Relaxed point defects in CuHgAgGeTe4 (I-4)

Each is one defect in a periodic cell, named by the atoms that it adds and removes. Nearby atoms may have rearranged, and its site needn't be the most stable one. Unless it was free, the lattice is the bulk crystal's, which may come from another functional.

One Te vacancy (Ag6Cu6Ge6Hg6Te23, charge -2), loosely relaxed in r2SCAN:
47
Lattice="3.1627 -9.488 -6.0852 3.1627 9.488 -6.0852 9.488 -3.1627 6.0852" pbc="T T T"
Ge 9.384 -0.132 -9.139
Ag 6.433 -3.258 -9.042
Ag 6.184 3 -9.024
Te 4.475 -4.683 -7.581
Te 7.878 -1.458 -7.491
Te 4.586 1.46 -7.379
Hg 6.282 -6.387 -6.166
Cu 9.274 -3.093 -6.157
Cu 3.188 -3.063 -5.986
Hg 12.655 -0.019 -6.021
Hg 6.179 6.211 -6.001
Hg 7.64 1.442 -5.682
Te 4.92 -1.661 -4.764
Te 4.639 -8.138 -4.577
Te 7.891 -4.607 -4.592
Te 10.994 -1.839 -4.623
Te 14.271 -4.598 -4.485
Te 4.719 4.398 -4.489
Ge 6.644 2.887 -3.166
Ag 9.516 -6.361 -3.133
Ge 6.225 -3.188 -3.126
Ag 3.247 -0.155 -3.139
Ge 12.589 3.119 -3.058
Ge 12.657 -3.116 -2.968
Ag 9.399 6.311 -2.993
Ag 9.667 -0.219 -2.874
Te 7.774 -7.979 -1.631
Te 1.376 -1.576 -1.562
Te 7.617 -1.531 -1.568
Te 4.871 1.527 -1.564
Te 11.229 -11.149 -1.522
Te 4.863 -4.829 -1.549
Te 11.205 -4.819 -1.523
Te 11.129 1.608 -1.471
Te 7.541 4.891 -1.518
Cu 6.564 -6.267 -0.281
Cu 12.639 0.005 -0.056
Hg 9.434 -3.135 -0.044
Cu 6.194 -0.016 -0.03
Hg 9.314 3.432 0.002
Cu 12.604 6.24 -0.021
Te 7.848 1.331 1.422
Te 11.128 -7.725 1.537
Te 7.748 -4.969 1.515
Te 4.729 -1.463 1.474
Te 11.105 -1.422 1.509
Ge 9.46 -0.019 3.02

One Te vacancy (Ag6Cu6Ge6Hg6Te23, charge -1, atomic moments summing to 0.7 μB), relaxed in r2SCAN:
47
Lattice="3.1627 -9.488 -6.0852 3.1627 9.488 -6.0852 9.488 -3.1627 6.0852" pbc="T T T"
Ge 9.383 -0.127 -9.121
Ag 6.144 2.995 -9.051
Ag 6.381 -3.121 -8.998
Te 4.467 -4.689 -7.61
Te 7.881 -1.389 -7.404
Te 4.53 1.484 -7.392
Cu 9.265 -3.098 -6.159
Hg 6.218 -6.358 -6.124
Hg 12.634 -0.052 -6.078
Hg 6.21 6.244 -6.079
Cu 3.167 -3.084 -6.003
Te 4.926 -1.689 -4.8
Hg 8.404 1.524 -4.841
Te 4.631 -8.142 -4.568
Te 7.905 -4.63 -4.606
Te 10.985 -1.868 -4.637
Te 14.249 -4.585 -4.536
Te 4.602 4.524 -4.536
Ag 9.552 -6.371 -3.16
Ag 3.246 -0.165 -3.18
Ge 6.369 2.968 -3.194
Ge 6.213 -3.214 -3.147
Ge 12.614 3.118 -3.09
Ge 12.656 -3.127 -2.976
Ag 9.397 6.239 -3.028
Ag 9.62 -0.243 -2.907
Te 7.799 -7.966 -1.67
Te 4.843 -4.877 -1.563
Te 1.381 -1.559 -1.587
Te 7.591 -1.551 -1.574
Te 4.813 1.503 -1.554
Te 7.512 4.806 -1.57
Te 11.209 -11.191 -1.546
Te 11.213 -4.836 -1.54
Te 11.115 1.603 -1.526
Cu 6.562 -6.248 -0.303
Hg 9.459 -3.119 -0.087
Cu 12.562 0.043 -0.066
Cu 6.182 -0.018 -0.032
Hg 9.326 3.344 -0.02
Cu 12.618 6.263 -0.018
Te 7.855 1.31 1.407
Te 11.122 -7.756 1.498
Te 7.813 -4.949 1.463
Te 4.723 -1.477 1.486
Te 11.11 -1.426 1.495
Ge 9.452 -0.053 3.015

One Hg vacancy (Ag6Cu6Ge6Hg5Te24, charge -2), relaxed in r2SCAN:
47
Lattice="3.1627 -9.488 -6.0852 3.1627 9.488 -6.0852 9.488 -3.1627 6.0852" pbc="T T T"
Ge 9.473 -0.085 -9.064
Ag 6.225 3.038 -8.975
Ag 6.443 -3.059 -8.947
Te 4.534 -4.668 -7.575
Te 7.952 -1.344 -7.369
Te 4.668 1.414 -7.363
Cu 9.365 -3.078 -6.159
Cu 3.252 3.175 -6.154
Hg 6.333 -6.328 -6.103
Hg 12.63 0.032 -6.068
Cu 3.194 -9.476 -6.047
Cu 3.199 -3.072 -5.99
Cu 9.418 3.069 -6.01
Te 4.961 -1.673 -4.795
Te 7.675 1.66 -4.796
Te 7.97 -4.574 -4.563
Te 10.99 -1.775 -4.589
Te 4.732 -8.092 -4.526
Te 14.294 -4.537 -4.513
Te 4.655 4.627 -4.519
Ag 3.291 -0.134 -3.182
Ag 9.378 0.109 -3.192
Ag 9.529 -6.353 -3.05
Ge 6.256 -3.17 -3.118
Ge 6.377 3.155 -3.129
Ge 12.682 -3.063 -2.981
Ag 9.503 6.298 -3.025
Te 7.704 -1.543 -1.577
Te 4.924 1.548 -1.581
Te 11.234 1.511 -1.554
Te 11.265 -11.116 -1.497
Te 7.724 -7.842 -1.531
Te 4.94 -4.83 -1.514
Te 11.27 -4.796 -1.529
Te 1.422 -1.506 -1.547
Te 7.669 4.823 -1.504
Hg 9.482 -3.15 -0.053
Cu 6.316 0.011 -0.055
Hg 3.165 -3.185 -0.019
Hg 9.52 3.232 -0.023
Te 7.856 -4.972 1.487
Te 4.81 -1.402 1.498
Te 11.159 -1.393 1.479
Te 7.889 1.371 1.469
Te 11.177 -7.738 1.552
Ge 9.505 -6.338 3.034
Ge 9.524 -0.018 3.029

One Ge vacancy (Ag6Cu6Ge5Hg6Te24, charge -4), loosely relaxed in r2SCAN:
47
Lattice="3.1627 -9.488 -6.0852 3.1627 9.488 -6.0852 9.488 -3.1627 6.0852" pbc="T T T"
Cu 6.34 0.008 -12.129
Ag 6.338 -3.311 -9.226
Ag 6.309 3.149 -8.989
Te 8.089 -1.669 -7.646
Te 4.543 -4.732 -7.542
Te 4.515 1.645 -7.445
Hg 6.468 -6.543 -6.243
Cu 3.161 -3.123 -6.078
Cu 9.595 -3.145 -6.14
Cu 9.476 3.022 -6.059
Hg 6.645 0.135 -5.997
Cu 3.143 3.341 -5.991
Hg 6.029 6.232 -5.947
Te 7.962 -4.545 -4.657
Te 4.778 -1.747 -4.63
Te 4.695 -8.063 -4.522
Te 14.288 -4.571 -4.53
Te 11.022 -1.746 -4.536
Te 7.896 1.919 -4.423
Te 4.792 4.394 -4.406
Ag 9.547 -6.333 -3.155
Ge 6.343 -9.533 -3.071
Ge 6.312 -3.234 -3.069
Ag 9.428 0.075 -3.121
Ge 12.705 -3.109 -3.018
Ag 3.306 -0.003 -2.958
Ge 12.612 3.158 -3.018
Ag 9.379 6.275 -2.927
Te 5.092 1.613 -1.69
Te 7.54 4.72 -1.653
Te 7.763 -7.853 -1.582
Te 1.394 -1.48 -1.566
Te 11.239 -11.155 -1.524
Te 11.241 -4.766 -1.536
Te 7.682 -1.539 -1.548
Te 11.189 1.564 -1.491
Te 4.928 -4.766 -1.417
Hg 9.373 3.411 -0.172
Cu 6.18 0.007 -0.076
Hg 9.488 -9.491 -0.011
Hg 9.444 -3.123 0.03
Te 7.876 1.348 1.39
Te 11.132 -7.713 1.54
Te 7.817 -4.956 1.501
Te 4.76 -1.451 1.469
Te 11.135 -1.38 1.535
Ge 9.461 0.016 3.027

One Ge vacancy (Ag6Cu6Ge5Hg6Te24, charge -2), relaxed in r2SCAN:
47
Lattice="3.1627 -9.488 -6.0852 3.1627 9.488 -6.0852 9.488 -3.1627 6.0852" pbc="T T T"
Cu 6.319 0.007 -12.145
Ag 6.361 -3.294 -9.182
Ge 9.494 -0.034 -9.134
Ag 6.316 3.148 -9.037
Te 8.088 -1.666 -7.615
Te 4.574 -4.737 -7.547
Te 4.519 1.632 -7.504
Hg 6.458 -6.577 -6.221
Cu 9.587 -3.154 -6.135
Cu 3.189 -3.124 -6.075
Cu 9.437 3.075 -6.078
Hg 6.564 0.149 -5.979
Cu 3.137 3.27 -6.03
Hg 6.099 6.218 -5.952
Te 7.96 -4.555 -4.664
Te 4.761 -1.729 -4.605
Te 11.025 -1.746 -4.561
Te 4.689 -8.08 -4.532
Te 14.299 -4.582 -4.537
Te 4.768 4.368 -4.458
Te 7.919 1.931 -4.439
Ag 9.517 -6.35 -3.143
Ge 6.333 -3.21 -3.078
Ag 9.456 0.052 -3.079
Ge 12.68 -3.147 -3.021
Ge 12.648 3.158 -3.017
Ag 9.399 6.263 -2.962
Ag 3.267 0.033 -2.94
Te 5.107 1.635 -1.707
Te 7.542 4.741 -1.673
Te 7.747 -7.847 -1.551
Te 11.232 -11.155 -1.533
Te 4.926 -4.76 -1.458
Te 11.235 -4.797 -1.534
Te 1.414 -1.496 -1.521
Te 7.684 -1.501 -1.537
Te 11.186 1.585 -1.48
Cu 6.176 0.022 -0.057
Hg 9.34 3.426 -0.123
Hg 9.502 -9.479 -0.014
Hg 9.454 -3.135 0.024
Te 7.877 1.357 1.403
Te 11.15 -7.712 1.524
Te 7.835 -4.951 1.506
Te 4.759 -1.438 1.486
Te 11.121 -1.392 1.537
Ge 9.465 0.018 3.043

One Ge vacancy (Ag6Cu6Ge5Hg6Te24, charge -3, atomic moments summing to 0.7 μB), relaxed in r2SCAN:
47
Lattice="3.1627 -9.488 -6.0852 3.1627 9.488 -6.0852 9.488 -3.1627 6.0852" pbc="T T T"
Cu 6.325 0.006 -12.137
Ag 6.365 -3.3 -9.187
Ge 9.497 -0.037 -9.145
Ag 6.318 3.157 -9.017
Te 8.09 -1.66 -7.619
Te 4.564 -4.733 -7.545
Te 4.525 1.631 -7.497
Hg 6.457 -6.568 -6.229
Cu 3.181 -3.121 -6.075
Cu 9.591 -3.148 -6.138
Cu 9.439 3.052 -6.075
Hg 6.582 0.147 -5.99
Cu 3.145 3.278 -6.029
Hg 6.077 6.231 -5.952
Te 7.963 -4.553 -4.667
Te 4.767 -1.736 -4.611
Te 11.024 -1.742 -4.552
Te 4.688 -8.072 -4.527
Te 14.297 -4.581 -4.529
Te 4.78 4.375 -4.453
Te 7.903 1.92 -4.429
Ag 9.527 -6.341 -3.149
Ge 6.332 -3.22 -3.081
Ag 9.448 0.058 -3.082
Ge 12.685 -3.135 -3.025
Ge 12.63 3.157 -3.02
Ag 3.282 0.017 -2.943
Ag 9.397 6.271 -2.944
Te 5.095 1.626 -1.697
Te 7.549 4.735 -1.661
Te 7.752 -7.848 -1.565
Te 11.24 -11.15 -1.529
Te 11.238 -4.785 -1.533
Te 1.402 -1.492 -1.54
Te 7.68 -1.522 -1.536
Te 11.187 1.578 -1.478
Te 4.929 -4.754 -1.444
Cu 6.172 0.017 -0.068
Hg 9.348 3.421 -0.132
Hg 9.498 -9.48 -0.015
Hg 9.452 -3.132 0.024
Te 7.872 1.351 1.399
Te 11.143 -7.711 1.531
Te 7.824 -4.957 1.501
Te 4.762 -1.442 1.484
Te 11.128 -1.391 1.538
Ge 9.466 0.022 3.033

One Ge vacancy (Ag6Cu6Ge5Hg6Te24, charge -1, atomic moments summing to 0.7 μB), relaxed in r2SCAN:
47
Lattice="3.1627 -9.488 -6.0852 3.1627 9.488 -6.0852 9.488 -3.1627 6.0852" pbc="T T T"
Ag 6.357 -3.284 -9.187
Ge 9.482 -0.01 -9.131
Ag 6.319 3.144 -9.046
Te 4.581 -4.73 -7.555
Te 8.089 -1.66 -7.618
Te 4.525 1.643 -7.507
Hg 6.455 -6.551 -6.233
Cu 3.194 -3.13 -6.069
Cu 9.593 -3.148 -6.149
Cu 15.792 -3.141 -6.076
Cu 9.437 3.107 -6.058
Hg 6.523 0.13 -5.979
Cu 3.133 3.269 -6.029
Hg 6.109 6.21 -5.947
Te 7.979 -4.562 -4.678
Te 4.692 -8.068 -4.56
Te 4.762 -1.743 -4.596
Te 11.024 -1.741 -4.56
Te 14.294 -4.57 -4.546
Te 4.767 4.362 -4.455
Te 7.909 1.905 -4.448
Ag 9.508 -6.347 -3.133
Ge 6.349 -3.212 -3.077
Ag 9.454 0.047 -3.081
Ge 12.675 -3.142 -3.014
Ag 3.242 0.01 -2.965
Ge 12.657 3.155 -3.011
Ag 9.385 6.257 -2.958
Te 5.103 1.584 -1.697
Te 7.511 4.71 -1.687
Te 11.221 -11.135 -1.545
Te 7.734 -7.832 -1.528
Te 4.927 -4.762 -1.467
Te 11.244 -4.807 -1.527
Te 1.413 -1.501 -1.502
Te 7.705 -1.519 -1.525
Te 11.19 1.584 -1.485
Hg 9.352 3.435 -0.141
Hg 9.502 -9.471 -0.004
Hg 9.477 -3.148 0.024
Cu 6.215 0.004 -0.041
Te 7.881 1.382 1.411
Te 11.152 -7.715 1.528
Te 7.837 -4.94 1.534
Te 4.756 -1.429 1.495
Te 11.122 -1.392 1.537
Ge 9.47 0.026 3.036

One interstitial Te atom (Ag6Cu6Ge6Hg6Te25, charge -2), loosely relaxed in r2SCAN:
49
Lattice="3.1627 -9.488 -6.0852 3.1627 9.488 -6.0852 9.488 -3.1627 6.0852" pbc="T T T"
Cu 6.438 -0.003 -12.048
Ge 9.508 -0.036 -9.08
Ag 6.34 -3.28 -8.928
Te 4.563 1.683 -7.629
Te 8.063 -1.619 -7.533
Te 4.832 -4.831 -7.219
Cu 9.528 -3.117 -6.061
Hg 6.312 0.071 -6.08
Hg 6.376 6.25 -6.078
Cu 3.464 -3.115 -5.967
Hg 6.728 -6.373 -5.917
Te 7.989 1.813 -4.57
Te 4.652 4.547 -4.579
Te 4.833 -8.061 -4.542
Te 14.403 -4.548 -4.501
Te 11.054 -1.74 -4.516
Te 8.12 -4.466 -4.379
Te 4.671 -1.545 -4.43
Te 12.659 -7.775 -3.567
Ag 3.203 -6.312 -3.08
Ge 6.346 -3.049 -3.074
Ge 6.288 3.159 -3.067
Ge 12.699 -3.183 -3.045
Ag 2.883 0.026 -2.981
Ag 9.458 0.018 -2.983
Ag 9.399 -6.402 -2.814
Te 7.647 5.055 -1.788
Te 4.862 1.425 -1.662
Te 11.454 -4.979 -1.555
Te 4.997 -4.776 -1.559
Te 11.232 1.582 -1.493
Te 11.408 -11.153 -1.437
Te 7.736 -7.967 -1.367
Te 1.378 -1.615 -1.43
Te 7.815 -1.608 -1.443
Hg 9.589 3.609 -0.344
Hg 9.78 -3.334 -0.14
Hg 9.661 -9.602 0.026
Cu 6.367 -6.276 0.014
Cu 6.396 -0.051 -0.002
Cu 12.605 -0.002 -0.009
Te 7.196 2.202 0.814
Te 11.081 -1.484 1.424
Te 11.208 -7.654 1.461
Te 7.95 -4.9 1.465
Te 4.79 -1.387 1.496
Ge 8.535 -0.666 2.069
Ge 9.516 -6.359 3.006
Ag 6.537 -3.059 3.003

One interstitial Te atom (Ag6Cu6Ge6Hg6Te25, charge -1, atomic moments summing to 0.6 μB), loosely relaxed in r2SCAN:
49
Lattice="3.1627 -9.488 -6.0852 3.1627 9.488 -6.0852 9.488 -3.1627 6.0852" pbc="T T T"
Ag 6.316 -3.157 -8.987
Te 4.552 1.699 -7.651
Te 8.063 -1.54 -7.565
Te 4.762 -4.676 -7.254
Hg 6.301 0.112 -6.093
Hg 6.283 6.233 -6.103
Cu 3.272 -9.432 -6.041
Hg 6.573 -6.399 -6.042
Cu 9.458 -3.034 -6.04
Cu 3.37 -3.033 -5.944
Te 4.788 -8.044 -4.558
Te 14.385 -4.479 -4.578
Te 11.052 -1.699 -4.553
Te 7.962 1.837 -4.553
Te 4.583 4.561 -4.572
Te 8.002 -4.453 -4.489
Te 4.727 -1.569 -4.415
Ag 3.196 -6.293 -3.076
Ge 12.688 -3.149 -3.086
Ge 6.271 3.224 -3.085
Ge 6.361 -9.466 -3.016
Ge 6.338 -3.094 -3.023
Ag 9.45 0.022 -3.009
Ag 9.318 -6.295 -2.908
Ag 3.088 0.021 -2.843
Te 7.594 5.038 -1.685
Te 11.443 -4.986 -1.644
Te 5.037 1.496 -1.554
Te 11.35 -11.139 -1.484
Te 4.965 -4.785 -1.518
Te 1.369 -1.591 -1.46
Te 11.223 1.57 -1.508
Te 7.728 -7.895 -1.398
Te 7.845 -1.631 -1.441
Hg 9.581 3.593 -0.384
Hg 9.773 -3.38 -0.176
Hg 9.625 -9.528 -0.033
Cu 6.349 -6.278 0.039
Cu 12.575 -0.023 -0.016
Cu 6.849 -0.493 0.595
Te 7.159 1.997 0.865
Te 11.224 -1.64 1.444
Te 11.192 -7.654 1.464
Te 7.943 -4.9 1.471
Te 4.715 -1.466 1.532
Ge 8.754 -0.758 2.1
Te 9.639 1.686 2.366
Ge 9.507 -6.355 3.001
Ag 6.464 -3.147 3.047

One interstitial Ag atom (Ag7Cu6Ge6Hg6Te24, charge +1), loosely relaxed in r2SCAN:
49
Lattice="3.1627 -9.488 -6.0852 3.1627 9.488 -6.0852 9.488 -3.1627 6.0852" pbc="T T T"
Ag 6.456 -3.135 -9.12
Ag 6.324 3.141 -9.103
Te 4.531 -4.742 -7.618
Te 8.098 -1.583 -7.565
Te 4.532 1.648 -7.58
Hg 6.351 -6.314 -6.083
Cu 9.459 -3.14 -6.063
Hg 6.304 0.038 -6.068
Hg 12.614 0.048 -6.057
Cu 3.187 -9.47 -6.046
Te 4.713 -8.078 -4.561
Te 7.977 -4.574 -4.561
Te 14.293 -4.547 -4.552
Te 4.712 -1.8 -4.604
Te 11.019 -1.778 -4.568
Te 7.991 1.757 -4.571
Te 4.789 4.556 -4.631
Ge 6.346 -9.484 -3.05
Ge 6.338 -3.179 -3.061
Ge 6.332 3.11 -3.059
Ag 9.504 -6.359 -3.028
Ge 12.64 -3.161 -3.03
Ag 3.234 -0.059 -3.024
Ag 9.471 -0.052 -3.034
Ag 9.508 6.288 -3.049
Te 11.229 1.56 -1.57
Te 7.644 4.848 -1.559
Te 7.708 -7.837 -1.503
Te 4.927 -4.795 -1.531
Te 11.248 -4.801 -1.524
Te 1.381 -1.498 -1.52
Te 7.687 -1.522 -1.507
Te 4.925 1.525 -1.505
Te 11.168 -11.185 -1.419
Hg 9.45 -3.178 -0.079
Hg 3.223 -3.072 -0.106
Hg 9.399 3.307 -0.116
Cu 6.31 -6.294 0.001
Cu 12.648 -6.318 -0.034
Cu 6.32 0.022 0.02
Cu 12.614 0.003 0.005
Te 11.159 -7.73 1.498
Te 7.87 -4.936 1.496
Te 11.098 -1.477 1.548
Te 4.817 -1.397 1.529
Te 7.888 1.361 1.529
Ag 11.104 1.593 1.486
Ge 9.533 -6.312 3
Ge 9.417 -0.135 3.108

One interstitial Hg atom (Ag6Cu6Ge6Hg7Te24, charge +2), relaxed in r2SCAN:
49
Lattice="3.1627 -9.488 -6.0852 3.1627 9.488 -6.0852 9.488 -3.1627 6.0852" pbc="T T T"
Ag 6.465 -3.226 -9.174
Ge 9.482 -0.041 -9.116
Ag 6.283 3.083 -9.05
Te 4.543 -4.837 -7.571
Te 7.966 -1.565 -7.566
Te 4.376 1.711 -7.548
Hg 6.398 -6.381 -6.06
Cu 3.204 -3.211 -6.112
Hg 6.173 0.111 -6.055
Cu 9.469 3.161 -6.101
Cu 3.239 -9.478 -6.035
Cu 9.327 -3.097 -6.05
Hg 12.572 0.042 -6.026
Te 4.808 4.535 -4.711
Te 14.296 -4.516 -4.558
Te 4.74 -1.85 -4.602
Te 10.976 -1.812 -4.586
Te 7.971 1.735 -4.601
Te 4.711 -8.088 -4.523
Te 8.001 -4.633 -4.531
Ge 6.357 -3.231 -3.055
Ag 9.386 -0.11 -3.076
Ge 6.295 3.072 -3.106
Ag 9.547 -6.45 -3.037
Ge 12.563 -3.178 -3.008
Ag 3.272 -0.123 -3.021
Te 11.162 1.594 -1.692
Te 7.461 4.961 -1.679
Te 7.709 -7.87 -1.514
Te 11.259 -4.88 -1.511
Te 4.926 -4.834 -1.538
Te 7.701 -1.588 -1.482
Te 1.398 -1.527 -1.505
Te 4.96 1.475 -1.507
Te 11.127 -11.252 -1.35
Hg 9.669 3.806 -0.67
Hg 9.486 -3.228 -0.075
Hg 3.307 -3.045 -0.128
Cu 6.394 0.019 0.036
Cu 12.404 0.086 0.078
Hg 10.866 1.824 1.403
Te 11.19 -7.778 1.49
Te 7.875 -4.972 1.476
Te 4.851 -1.372 1.535
Te 11.099 -1.557 1.603
Te 8.003 1.289 1.565
Ge 9.592 -6.312 2.946
Ag 6.368 -3.221 3.008
Ge 9.403 -0.264 3.198

One interstitial Hg atom (Ag6Cu6Ge6Hg7Te24, charge +1, atomic moments summing to 0.7 μB), relaxed in r2SCAN:
49
Lattice="3.1627 -9.488 -6.0852 3.1627 9.488 -6.0852 9.488 -3.1627 6.0852" pbc="T T T"
Cu 6.367 -0.019 -12.124
Ge 9.481 -0.05 -9.133
Ag 6.291 3.086 -9.108
Ag 6.418 -3.254 -9.048
Te 7.985 -1.563 -7.561
Te 4.527 -4.844 -7.534
Te 4.411 1.741 -7.546
Hg 6.408 -6.382 -6.068
Cu 3.213 -3.165 -6.133
Hg 12.604 0.022 -6.067
Hg 6.205 0.123 -6.084
Cu 9.338 -3.093 -6.045
Te 4.719 -8.106 -4.561
Te 4.738 -1.813 -4.605
Te 10.962 -1.768 -4.589
Te 8.006 1.731 -4.608
Te 4.781 4.515 -4.608
Te 7.986 -4.615 -4.53
Te 14.298 -4.501 -4.498
Ge 6.338 -3.214 -3.053
Ge 6.344 3.062 -3.099
Ag 9.504 6.252 -3.083
Ag 9.545 -6.416 -3.041
Ge 12.586 -3.112 -3.029
Ag 3.249 -0.12 -2.997
Ag 9.402 -0.087 -3.049
Te 11.21 1.58 -1.704
Te 7.503 4.921 -1.623
Te 7.718 -7.887 -1.541
Te 4.912 -4.837 -1.548
Te 11.273 -4.834 -1.54
Te 1.381 -1.561 -1.514
Te 7.695 -1.578 -1.483
Te 4.968 1.476 -1.513
Te 11.136 -11.264 -1.389
Hg 9.708 3.746 -0.608
Cu 6.327 -6.339 -0.052
Hg 9.507 -3.204 -0.072
Hg 3.22 -3.136 -0.08
Cu 6.362 -0.004 0.036
Cu 12.447 0.084 0.099
Te 11.197 -7.76 1.441
Te 7.869 -4.958 1.447
Hg 10.876 1.827 1.415
Te 4.808 -1.411 1.513
Te 11.096 -1.552 1.608
Te 7.927 1.304 1.556
Ge 9.572 -6.33 2.909
Ge 9.378 -0.224 3.161

One interstitial Ge atom (Ag6Cu6Ge7Hg6Te24, charge +2), loosely relaxed in r2SCAN:
49
Lattice="3.1627 -9.488 -6.0852 3.1627 9.488 -6.0852 9.488 -3.1627 6.0852" pbc="T T T"
Ag 6.519 -3.145 -9.198
Ag 6.323 3.125 -9.117
Te 4.541 -4.71 -7.584
Te 8.083 -1.594 -7.574
Te 4.547 1.632 -7.578
Cu 3.177 -3.149 -6.062
Cu 9.451 -3.147 -6.078
Cu 15.782 -3.137 -6.062
Hg 6.31 0.02 -6.052
Hg 12.565 0.043 -6.065
Cu 9.458 3.185 -6.077
Hg 6.339 -6.309 -6.04
Te 4.884 4.539 -4.687
Te 4.689 -8.099 -4.583
Te 7.974 -4.567 -4.553
Te 4.708 -1.777 -4.568
Te 11.013 -1.805 -4.566
Te 7.98 1.75 -4.557
Te 14.269 -4.549 -4.548
Ge 6.322 -9.491 -3.059
Ge 6.334 -3.182 -3.054
Ag 9.486 -6.341 -3.001
Ge 12.614 -3.169 -2.995
Ag 9.46 -0.081 -3.049
Ag 3.227 -0.034 -3.007
Ge 6.33 3.064 -3.01
Ag 9.517 6.273 -3.048
Te 11.234 1.557 -1.613
Te 7.65 4.836 -1.559
Te 7.675 -7.84 -1.511
Te 4.918 -4.812 -1.534
Te 11.245 -4.816 -1.48
Te 1.342 -1.47 -1.539
Te 7.675 -1.516 -1.504
Te 4.907 1.512 -1.459
Te 11.154 -11.153 -1.442
Hg 3.311 -2.932 -0.248
Hg 9.421 -3.185 -0.107
Cu 6.325 0.009 0.043
Cu 12.62 0.001 -0.002
Hg 9.335 3.268 -0.044
Ge 11.367 1.618 1.414
Te 11.152 -7.76 1.486
Te 7.867 -4.946 1.493
Te 11.084 -1.463 1.558
Te 4.822 -1.401 1.555
Te 7.841 1.375 1.56
Ge 9.555 -6.309 2.968
Ge 9.413 -0.078 3.124

One interstitial Ge atom (Ag6Cu6Ge7Hg6Te24, charge +1, atomic moments summing to 0.6 μB), loosely relaxed in r2SCAN:
49
Lattice="3.1627 -9.488 -6.0852 3.1627 9.488 -6.0852 9.488 -3.1627 6.0852" pbc="T T T"
Ag 6.515 -3.136 -9.178
Ag 6.326 3.12 -9.106
Te 4.544 -4.704 -7.589
Te 8.086 -1.589 -7.578
Te 4.534 1.632 -7.584
Hg 6.341 -6.305 -6.051
Cu 3.182 -3.147 -6.057
Cu 9.459 -3.14 -6.077
Cu 15.78 -3.146 -6.074
Hg 6.308 0.026 -6.056
Hg 12.575 0.032 -6.078
Te 4.853 4.553 -4.668
Te 4.688 -8.103 -4.588
Te 7.989 -4.573 -4.561
Te 4.707 -1.769 -4.566
Te 10.988 -1.763 -4.566
Te 8.027 1.707 -4.575
Te 14.285 -4.565 -4.549
Ge 6.324 -9.486 -3.057
Ge 6.343 -3.183 -3.056
Ag 9.486 -6.322 -2.985
Ge 12.603 -3.164 -3.024
Ag 9.435 -0.093 -3.038
Ag 3.244 -0.025 -3.004
Ge 6.348 3.041 -3.044
Ag 9.51 6.264 -3.035
Te 1.353 -1.458 -1.557
Te 11.201 1.552 -1.613
Te 7.64 4.82 -1.561
Te 7.685 -7.835 -1.517
Te 4.907 -4.801 -1.524
Te 11.245 -4.809 -1.475
Te 7.682 -1.53 -1.475
Te 4.921 1.507 -1.45
Te 11.16 -11.156 -1.446
Hg 3.265 -2.955 -0.216
Hg 9.434 -3.185 -0.068
Cu 6.297 -6.299 -0.003
Cu 12.616 0.013 -0.01
Hg 9.313 3.275 -0.025
Cu 6.325 0 0.056
Ge 11.375 1.667 1.386
Te 11.155 -7.765 1.485
Te 7.862 -4.956 1.505
Te 11.124 -1.482 1.54
Te 4.813 -1.412 1.56
Te 7.814 1.4 1.56
Ge 9.55 -6.326 2.984
Ge 9.433 -0.072 3.083

Te in place of one Ag atom (Ag5Cu6Ge6Hg6Te25, charge +1), loosely relaxed in r2SCAN:
48
Lattice="3.1627 -9.488 -6.0852 3.1627 9.488 -6.0852 9.488 -3.1627 6.0852" pbc="T T T"
Te 5.708 2.682 -9.394
Ag 6.296 -3.231 -9.155
Ge 9.592 -0.09 -9.113
Te 8.104 -1.71 -7.664
Te 4.544 -4.665 -7.538
Te 4.315 1.365 -7.406
Hg 12.594 -0.147 -6.18
Hg 6.395 -6.195 -6.078
Cu 9.508 -3.17 -6.111
Cu 3.202 9.418 -6.066
Cu 3.187 -3.129 -5.991
Hg 6.604 -0.102 -5.943
Te 4.853 -8.227 -4.615
Te 14.264 -4.578 -4.564
Te 10.974 -1.784 -4.56
Te 8.014 1.879 -4.609
Te 4.74 4.585 -4.614
Te 8.034 -4.52 -4.521
Te 4.76 -1.718 -4.544
Ge 12.513 -3.314 -3.065
Ag 9.54 0.101 -3.087
Ge 6.325 3.177 -3.052
Ag 9.435 -6.384 -2.978
Ge 6.466 -3.042 -3.008
Ag 3.197 0.028 -3.012
Te 5.027 -4.745 -1.727
Te 11.322 -11.145 -1.48
Te 7.683 -7.896 -1.46
Te 1.456 -1.534 -1.494
Te 7.831 -1.378 -1.506
Te 4.934 1.564 -1.476
Te 11.252 1.598 -1.523
Te 7.739 4.799 -1.525
Te 11.164 -4.868 -1.432
Cu 6.327 -6.184 -0.088
Hg 3.286 -3.266 -0.119
Hg 9.504 -3.064 0.01
Cu 6.351 0.038 0.016
Cu 12.607 0.099 0.023
Hg 9.447 3.166 0.005
Te 10.887 -7.577 1.432
Te 7.809 -4.824 1.478
Te 4.851 -1.442 1.461
Te 11.14 -1.345 1.563
Te 7.848 1.419 1.559
Ge 9.41 -6.175 3.075
Ag 6.338 -3.12 3.08
Ge 9.488 0.031 3.076
